Relaxed structures: P6/mmm YCu5(10-10) on Fm-3m MgO(100)

3 cells of YCu5(10-10) on 7 of MgO(100), with [1-21-3] along [01-3]; the film is strained by +3.5% and −1.4% in the plane and −0.8% along its normal. The learned potential PET-MAD placed the film on the substrate, for up to three pairs of terminations. DFT then relaxed up to 6 Å on each side of the interface, with the rest of the substrate held and the rest of the film rigid, and the same atoms of each slab alone.

The interface (45 Cu, 63 Mg, 63 O and 9 Y atoms), relaxed in r2SCAN+rVV10:
180
Lattice="2.9591 5.9181 0 -8.8772 2.9591 0 0 0 43.2" pbc="T T F"
O -1.482 1.479 6.512
Mg -5.921 2.959 6.528
Mg -2.962 2.959 6.528
Mg -0.003 2.959 6.528
O -7.4 4.438 6.512
O -4.441 4.438 6.512
O -1.482 4.438 6.512
O 1.477 4.438 6.512
Mg -5.921 5.918 6.528
Mg -2.962 5.918 6.528
Mg -0.003 5.918 6.528
Mg 2.956 5.918 6.528
O -4.441 7.397 6.512
O -1.482 7.397 6.512
Mg -1.482 1.479 8.616
O -5.921 2.958 8.635
O -2.962 2.958 8.635
O -0.003 2.958 8.635
Mg -7.4 4.439 8.616
Mg -4.441 4.439 8.616
Mg -1.482 4.439 8.616
Mg 1.477 4.439 8.616
O -5.921 5.918 8.635
O -2.962 5.918 8.635
O -0.003 5.918 8.635
O 2.956 5.918 8.635
Mg -4.441 7.397 8.616
Mg -1.482 7.397 8.616
O -1.481 1.479 10.728
Mg -5.92 2.959 10.711
Mg -2.961 2.959 10.711
Mg -0.002 2.959 10.711
O -7.399 4.438 10.728
O -4.44 4.438 10.728
O -1.481 4.438 10.728
O 1.478 4.438 10.728
Mg -5.92 5.918 10.711
Mg -2.961 5.918 10.711
Mg -0.002 5.918 10.711
Mg 2.957 5.918 10.711
O -4.44 7.397 10.728
O -1.481 7.397 10.728
O 0 0 12.811
Mg -4.439 1.48 12.811
Mg -1.479 1.48 12.811
O -5.918 2.959 12.811
O -2.959 2.959 12.811
O 0 2.959 12.811
Mg -7.398 4.439 12.811
Mg -4.439 4.439 12.811
Mg -1.479 4.439 12.811
Mg 1.48 4.439 12.811
O -5.918 5.918 12.811
O -2.959 5.918 12.811
O 0 5.918 12.811
Mg -4.439 7.398 12.811
Mg 0 0 14.903
O -4.439 1.48 14.903
O -1.479 1.48 14.903
Mg -5.918 2.959 14.903
Mg -2.959 2.959 14.903
Mg 0 2.959 14.903
O -7.398 4.439 14.903
O -4.439 4.439 14.903
O -1.479 4.439 14.903
O 1.48 4.439 14.903
Mg -5.918 5.918 14.903
Mg -2.959 5.918 14.903
Mg 0 5.918 14.903
O -4.439 7.398 14.903
O 0 0 16.995
Mg -4.439 1.48 16.995
Mg -1.479 1.48 16.995
O -5.918 2.959 16.995
O -2.959 2.959 16.995
O 0 2.959 16.995
Mg -7.398 4.439 16.995
Mg -4.439 4.439 16.995
Mg -1.479 4.439 16.995
Mg 1.48 4.439 16.995
O -5.918 5.918 16.995
O -2.959 5.918 16.995
O 0 5.918 16.995
Mg -4.439 7.398 16.995
O -4.439 1.481 19.095
O -1.479 1.478 19.09
Mg -5.915 2.956 19.097
Mg -2.959 2.96 19.095
Mg 0 2.959 19.091
O -7.393 4.435 19.093
O -4.438 4.44 19.1
O -1.483 4.443 19.093
O 1.479 4.44 19.091
Mg -5.917 5.919 19.096
Mg -2.96 5.923 19.097
Mg -0.002 5.921 19.092
O -4.436 7.397 19.095
Mg -5.916 8.875 19.092
Mg -4.434 1.483 21.205
Mg -1.484 1.468 21.184
O -5.917 2.942 21.213
O -2.957 2.958 21.192
O -0.002 2.958 21.169
Mg -7.394 4.427 21.185
Mg -4.438 4.442 21.203
Mg 1.484 4.447 21.188
Mg -1.478 4.454 21.186
O -5.916 5.923 21.193
O -2.955 5.937 21.217
O -0.006 5.927 21.196
Mg -4.44 7.396 21.203
O -5.912 8.87 21.195
Mg 0 2.946 23.213
Mg -0.016 0.026 23.331
O -1.477 1.474 23.281
Mg -5.912 2.999 23.335
Mg -2.912 2.997 23.282
O -7.405 4.431 23.267
O -4.437 4.444 23.267
O -1.468 4.447 23.279
O 1.474 4.439 23.277
Mg -5.959 5.888 23.298
Mg -2.96 5.885 23.343
Mg 0.018 5.895 23.344
O -4.42 1.496 23.392
O -4.448 7.392 23.381
Cu -4.77 7.176 25.447
Cu -4.021 1.909 25.459
Cu 0.069 3.187 25.81
Cu -1.696 1.419 26.076
Cu -2.217 3.777 26.205
Cu 1.847 4.838 26.153
Cu -6.569 5.426 26.27
Cu -6.074 2.818 26.378
Cu -2.709 6.336 26.384
Cu -8.32 3.666 26.708
Cu -4.395 4.59 26.72
Cu -0.431 5.548 26.74
Y -3.824 2.144 28.235
Cu 1.543 6.099 28.232
Y -4.919 7.06 28.238
Cu -6.366 4.136 28.319
Cu -2.393 5.025 28.31
Y 0.047 3.102 28.39
Cu -8.329 3.581 29.719
Cu -4.379 4.596 29.712
Cu -0.427 5.606 29.704
Cu -1.666 1.388 30.416
Cu -6.104 2.868 30.417
Cu -2.159 3.854 30.417
Cu 1.787 4.841 30.417
Cu -6.598 5.334 30.416
Cu -2.652 6.32 30.416
Cu -3.885 2.127 31.143
Cu 0.06 3.114 31.143
Cu -4.872 7.059 31.143
Cu -1.913 2.619 32.534
Y -8.321 3.61 32.534
Y -4.375 4.596 32.534
Y -0.43 5.583 32.534
Cu -6.845 6.564 32.534
Cu -2.899 7.551 32.534
Cu -3.888 2.128 33.936
Cu 0.058 3.114 33.936
Cu -4.874 7.06 33.936
Cu -1.669 1.395 34.67
Cu -6.106 2.855 34.669
Cu -2.16 3.841 34.669
Cu 1.785 4.827 34.669
Cu -6.6 5.34 34.67
Cu -2.655 6.327 34.67
Cu -8.328 3.607 35.377
Cu -4.382 4.593 35.377
Cu -0.437 5.579 35.377
Y -3.886 2.126 36.716
Y 0.06 3.112 36.716
Cu -6.353 4.099 36.735
Cu -2.408 5.086 36.735
Cu 1.538 6.072 36.735
Y -4.872 7.058 36.716

The strained slab of P6/mmm YCu5(10-10) alone (45 Cu and 9 Y atoms), relaxed in r2SCAN+rVV10:
54
Lattice="2.9591 5.9181 0 -8.8772 2.9591 0 0 0 25.6" pbc="T T F"
Cu 0.074 3.123 7.25
Cu -4.858 7.067 7.25
Cu -3.872 2.135 7.25
Cu -1.66 1.445 7.909
Cu -6.083 2.827 7.909
Cu -2.137 3.813 7.909
Cu 1.809 4.8 7.909
Cu -6.593 5.39 7.909
Cu -2.647 6.377 7.909
Cu -8.31 3.616 8.382
Cu -4.365 4.602 8.382
Cu -0.419 5.588 8.38
Y -3.871 2.136 9.93
Y 0.074 3.123 9.93
Cu -6.337 4.109 9.939
Cu -2.391 5.095 9.938
Cu 1.553 6.082 9.938
Y -4.857 7.068 9.93
Cu -8.309 3.616 11.363
Cu -4.364 4.602 11.363
Cu -0.419 5.588 11.363
Cu -1.652 1.397 12.06
Cu -6.09 2.876 12.061
Cu -2.144 3.863 12.061
Cu 1.801 4.849 12.061
Cu -6.583 5.342 12.06
Cu -2.638 6.329 12.06
Cu -3.871 2.136 12.787
Cu 0.074 3.122 12.787
Cu -4.858 7.068 12.787
Cu -1.899 2.627 14.178
Y -8.307 3.619 14.178
Y -4.361 4.605 14.178
Y -0.416 5.591 14.178
Cu -6.83 6.573 14.178
Cu -2.885 7.559 14.178
Cu -3.873 2.136 15.58
Cu 0.072 3.123 15.58
Cu -4.86 7.068 15.58
Cu -1.654 1.403 16.314
Cu -6.092 2.863 16.314
Cu -2.146 3.85 16.314
Cu 1.799 4.836 16.314
Cu -6.586 5.349 16.314
Cu -2.641 6.335 16.314
Cu -8.313 3.615 17.021
Cu -4.368 4.601 17.021
Cu -0.422 5.588 17.021
Y -3.871 2.134 18.36
Y 0.074 3.121 18.36
Cu -6.339 4.108 18.379
Cu -2.393 5.094 18.379
Cu 1.552 6.081 18.379
Y -4.858 7.066 18.36

The interface (45 Cu, 63 Mg, 63 O and 9 Y atoms), relaxed in r2SCAN+rVV10:
180
Lattice="2.9591 5.9181 0 -8.8772 2.9591 0 0 0 44.8" pbc="T T F"
O -1.482 1.479 7.07
Mg -5.921 2.959 7.086
Mg -2.962 2.959 7.086
Mg -0.003 2.959 7.086
O -7.4 4.438 7.07
O -4.441 4.438 7.07
O -1.482 4.438 7.07
O 1.477 4.438 7.07
Mg -5.921 5.918 7.086
Mg -2.962 5.918 7.086
Mg -0.003 5.918 7.086
Mg 2.956 5.918 7.086
O -4.441 7.397 7.07
O -1.482 7.397 7.07
Mg -1.482 1.479 9.174
O -5.921 2.958 9.193
O -2.962 2.958 9.193
O -0.003 2.958 9.193
Mg -7.4 4.439 9.174
Mg -4.441 4.439 9.174
Mg -1.482 4.439 9.174
Mg 1.477 4.439 9.174
O -5.921 5.918 9.193
O -2.962 5.918 9.193
O -0.003 5.918 9.193
O 2.956 5.918 9.193
Mg -4.441 7.397 9.174
Mg -1.482 7.397 9.174
O -1.481 1.479 11.286
Mg -5.92 2.959 11.269
Mg -2.961 2.959 11.269
Mg -0.002 2.959 11.269
O -7.399 4.438 11.286
O -4.44 4.438 11.286
O -1.481 4.438 11.286
O 1.478 4.438 11.286
Mg -5.92 5.918 11.269
Mg -2.961 5.918 11.269
Mg -0.002 5.918 11.269
Mg 2.957 5.918 11.269
O -4.44 7.397 11.286
O -1.481 7.397 11.286
O 0 0 13.369
Mg -4.439 1.48 13.369
Mg -1.479 1.48 13.369
O -5.918 2.959 13.369
O -2.959 2.959 13.369
O 0 2.959 13.369
Mg -7.398 4.439 13.369
Mg -4.439 4.439 13.369
Mg -1.479 4.439 13.369
Mg 1.48 4.439 13.369
O -5.918 5.918 13.369
O -2.959 5.918 13.369
O 0 5.918 13.369
Mg -4.439 7.398 13.369
Mg 0 0 15.461
O -4.439 1.48 15.461
O -1.479 1.48 15.461
Mg -5.918 2.959 15.461
Mg -2.959 2.959 15.461
Mg 0 2.959 15.461
O -7.398 4.439 15.461
O -4.439 4.439 15.461
O -1.479 4.439 15.461
O 1.48 4.439 15.461
Mg -5.918 5.918 15.461
Mg -2.959 5.918 15.461
Mg 0 5.918 15.461
O -4.439 7.398 15.461
O 0 0 17.553
Mg -4.439 1.48 17.553
Mg -1.479 1.48 17.553
O -5.918 2.959 17.553
O -2.959 2.959 17.553
O 0 2.959 17.553
Mg -7.398 4.439 17.553
Mg -4.439 4.439 17.553
Mg -1.479 4.439 17.553
Mg 1.48 4.439 17.553
O -5.918 5.918 17.553
O -2.959 5.918 17.553
O 0 5.918 17.553
Mg -4.439 7.398 17.553
O -4.443 1.491 19.641
O -1.477 1.479 19.65
Mg -2.959 2.959 19.648
O -4.44 4.44 19.65
O -1.473 4.428 19.641
Mg -2.962 5.92 19.644
Mg 0.004 5.917 19.644
Mg -0.001 0.006 19.663
Mg 0.004 2.945 19.658
Mg -5.921 2.973 19.658
O -7.397 4.439 19.658
O 1.486 4.428 19.66
Mg -5.916 5.912 19.663
O -4.444 7.408 19.66
Mg -4.43 1.516 21.72
Mg -1.486 4.403 21.72
O -2.963 5.919 21.687
O 0.006 5.918 21.689
O 0.006 0.026 21.789
Mg -1.477 1.473 21.774
O -0.008 2.914 21.793
O -5.908 3.004 21.792
O -2.958 2.959 21.76
Mg -7.397 4.439 21.797
Mg -4.44 4.445 21.775
Mg 1.483 4.414 21.755
O -5.922 5.894 21.788
Mg -4.44 7.423 21.754
Mg -0.055 5.852 23.687
Mg -2.902 5.984 23.683
O 1.438 4.44 23.767
O -1.517 4.456 23.761
O -4.393 7.397 23.767
O -1.44 7.381 23.761
Mg -5.904 6.006 23.944
Mg -5.928 8.79 23.946
Mg -5.874 2.894 24.017
Mg -2.959 2.96 23.975
Mg -0.041 3.025 24.017
O -1.559 1.373 24.069
O -4.357 4.546 24.062
O -7.395 4.439 24.183
Y -2.095 0.789 26.507
Y -7.391 4.444 26.544
Y -3.808 5.143 26.51
Cu -4.924 2.426 26.631
Cu -0.974 3.505 26.632
Cu -5.91 7.404 26.567
Cu 0.975 4.069 27.932
Cu -3.914 7.781 27.931
Cu -2.95 2.966 28.006
Cu 2.769 5.717 28.629
Cu -5.709 6.133 28.63
Cu -0.696 2.264 28.705
Cu -5.203 3.667 28.705
Cu -1.248 4.728 28.679
Cu -1.692 7.123 28.681
Cu -3.465 5.436 29.341
Cu 0.526 6.414 29.341
Cu -7.388 4.446 29.413
Cu -0.486 0.981 30.797
Y -2.95 2.966 30.803
Y 0.997 3.964 30.791
Cu -5.413 4.951 30.797
Cu -1.469 5.925 30.806
Y -3.939 7.885 30.791
Cu -7.388 4.445 32.199
Cu -3.442 5.432 32.199
Cu 0.503 6.418 32.199
Cu -0.73 2.227 32.925
Cu -5.168 3.706 32.925
Cu -1.222 4.693 32.925
Cu 2.723 5.679 32.925
Cu -5.661 6.172 32.925
Cu -1.716 7.158 32.925
Cu -2.949 2.966 33.626
Cu 0.997 3.952 33.626
Cu -3.935 7.898 33.626
Cu -4.923 2.474 35.04
Cu -0.978 3.461 35.04
Cu -5.91 7.406 35.04
Y -7.394 4.444 35.063
Y -3.448 5.43 35.063
Y 0.497 6.417 35.063
Cu -2.952 2.965 36.592
Cu 0.993 3.952 36.592
Cu -3.938 7.897 36.592
Cu -0.728 2.175 37.084
Cu -5.177 3.756 37.083
Cu -1.232 4.742 37.083
Cu 2.713 5.728 37.083
Cu -5.66 6.121 37.084
Cu -1.714 7.107 37.084
Cu -7.392 4.445 37.763
Cu -3.447 5.431 37.763
Cu 0.499 6.418 37.763

The strained slab of P6/mmm YCu5(10-10) alone (45 Cu and 9 Y atoms), relaxed in r2SCAN+rVV10:
54
Lattice="2.9591 5.9181 0 -8.8772 2.9591 0 0 0 25.6" pbc="T T F"
Cu -4.92 2.479 7.201
Cu -0.976 3.457 7.201
Y -7.392 4.441 7.229
Y -3.447 5.427 7.231
Y 0.501 6.416 7.231
Cu -5.907 7.407 7.201
Cu -2.947 2.965 8.586
Cu 0.999 3.95 8.583
Cu -3.933 7.897 8.583
Cu -0.724 2.208 9.266
Cu -5.171 3.724 9.266
Cu -1.224 4.712 9.263
Cu 2.719 5.698 9.264
Cu -5.655 6.152 9.263
Cu -1.711 7.139 9.263
Cu -7.385 4.447 10.002
Cu -3.439 5.431 10.003
Cu 0.505 6.421 10.004
Cu -0.48 0.994 11.419
Y -2.95 2.966 11.435
Y 0.996 3.953 11.434
Cu -5.413 4.941 11.419
Cu -1.467 5.926 11.419
Y -3.936 7.898 11.434
Cu -7.384 4.447 12.82
Cu -3.439 5.433 12.82
Cu 0.506 6.42 12.82
Cu -0.726 2.228 13.547
Cu -5.165 3.708 13.547
Cu -1.219 4.694 13.547
Cu 2.726 5.68 13.547
Cu -5.658 6.173 13.547
Cu -1.713 7.16 13.547
Cu -2.946 2.967 14.248
Cu 1 3.954 14.248
Cu -3.932 7.899 14.248
Cu -4.92 2.476 15.662
Cu -0.975 3.462 15.662
Y -7.391 4.445 15.685
Y -3.445 5.432 15.685
Y 0.5 6.418 15.685
Cu -5.906 7.408 15.662
Cu -2.949 2.967 17.214
Cu 0.997 3.953 17.214
Cu -3.935 7.899 17.214
Cu -0.725 2.177 17.706
Cu -5.174 3.757 17.705
Cu -1.229 4.744 17.705
Cu 2.717 5.73 17.705
Cu -5.657 6.122 17.706
Cu -1.711 7.109 17.706
Cu -7.389 4.447 18.385
Cu -3.444 5.433 18.385
Cu 0.502 6.419 18.385
